Relaxed surfaces of Y2Ir2Al (Immm)

Miller indices refer to the conventional cell with roughly a = 4.0 Å, b = 5.7 Å, c = 8.3 Å. A slab's termination, or an adsorbate's site, needn't be the most stable one. Unless it was free, the lattice is the bulk crystal's, which may come from another functional.

A (001) slab (4 Al, 8 Ir and 8 Y atoms), relaxed in LDA:
20
Lattice="4.0405 0 0 0 5.7073 0 0 0 31.1364" pbc="T T F"
Y 0 0 7.843
Al 0 2.854 9.179
Ir 2.02 1.39 9.32
Ir 2.02 4.318 9.32
Y 0 0 11.009
Y 2.02 2.854 11.774
Al 2.02 0 13.509
Ir 0 1.491 13.489
Ir 0 4.217 13.489
Y 2.02 2.854 15.131
Y 0 0 16.005
Ir 2.02 1.363 17.648
Al 0 2.854 17.627
Ir 2.02 4.344 17.648
Y 0 0 19.362
Y 2.02 2.854 20.127
Ir 0 1.464 21.817
Ir 0 4.243 21.817
Al 2.02 0 21.958
Y 2.02 2.854 23.293

A (112) slab (6 Al, 12 Ir and 12 Y atoms), relaxed in LDA:
30
Lattice="5.4416 0 0 -1.4929 6.8315 0 0 0 29.4712" pbc="T T F"
Y 3.477 3.25 8.01
Ir -0.729 5.783 8.029
Al 0.821 1.386 8.247
Y 2.075 6.405 8.524
Ir 0.758 3.767 8.906
Ir 2.432 1.684 10.17
Y -0.499 5.901 10.648
Al 2.302 4.109 10.818
Y -0.369 2.337 11.088
Ir 2.237 6.532 11.481
Ir 3.758 4.359 12.839
Y 2.481 1.749 13.169
Al 3.747 6.788 13.465
Y 1.08 5.019 13.712
Ir -0.231 2.383 14.047
Ir 1.334 0.26 15.424
Y 3.972 4.455 15.76
Al 1.304 2.686 16.006
Y 4.064 0.893 16.302
Ir 1.294 5.114 16.632
Ir 2.815 2.941 17.99
Y 1.471 0.305 18.383
Al 2.749 5.364 18.653
Y 0.109 3.573 18.823
Ir 4.112 0.958 19.302
Ir -1.149 5.706 20.565
Y 2.976 3.068 20.947
Al 0.282 1.256 21.224
Ir 0.339 3.691 21.442
Y 1.574 6.223 21.461

A (013) slab (6 Al, 12 Ir and 12 Y atoms), relaxed in LDA:
30
Lattice="4.0405 0 0 2.0202 9.5225 0 0 0 29.0984" pbc="T T F"
Ir 2.02 5.707 7.97
Y 4.04 1.211 8.112
Al 4.04 4.339 8.23
Y 4.04 7.521 8.545
Ir 2.02 3.028 8.942
Ir 2.02 0.517 10.021
Y 2.02 5.489 10.593
Al 2.02 8.753 10.738
Y 4.04 2.558 11.05
Ir 4.04 7.447 11.448
Ir 4.04 4.996 12.685
Y 2.02 0.355 13.026
Al 2.02 3.645 13.318
Y 2.02 6.956 13.555
Ir 4.04 2.298 13.941
Ir 2.02 9.397 15.157
Y 4.04 4.739 15.544
Al 4.04 8.05 15.78
Y 2.02 1.818 16.072
Ir 2.02 6.699 16.413
Ir 2.02 4.248 17.65
Y 2.02 9.137 18.049
Al 4.04 2.942 18.361
Y 4.04 6.206 18.505
Ir 2.02 1.655 19.078
Ir 4.04 8.667 20.156
Y 2.02 4.174 20.554
Al 2.02 7.356 20.869
Y 4.04 0.962 20.986
Ir 4.04 5.988 21.129

A (011) slab (3 Al, 6 Ir and 6 Y atoms), relaxed in LDA:
15
Lattice="4.0405 0 0 2.0202 5.0527 0 0 0 27.5507" pbc="T T F"
Y 4.04 4.763 7.679
Ir 2.02 2.792 8.018
Al 4.04 1.827 9.041
Ir 2.02 0.932 10.292
Y 2.02 3.908 10.452
Y 4.04 1.594 12.365
Ir 4.04 4.502 12.565
Al 2.02 3.659 13.775
Ir 4.04 2.815 14.986
Y 2.02 0.671 15.186
Y 2.02 3.409 17.099
Ir 4.04 1.332 17.258
Al 2.02 0.438 18.509
Ir 2.02 4.526 19.533
Y 4.04 2.555 19.872
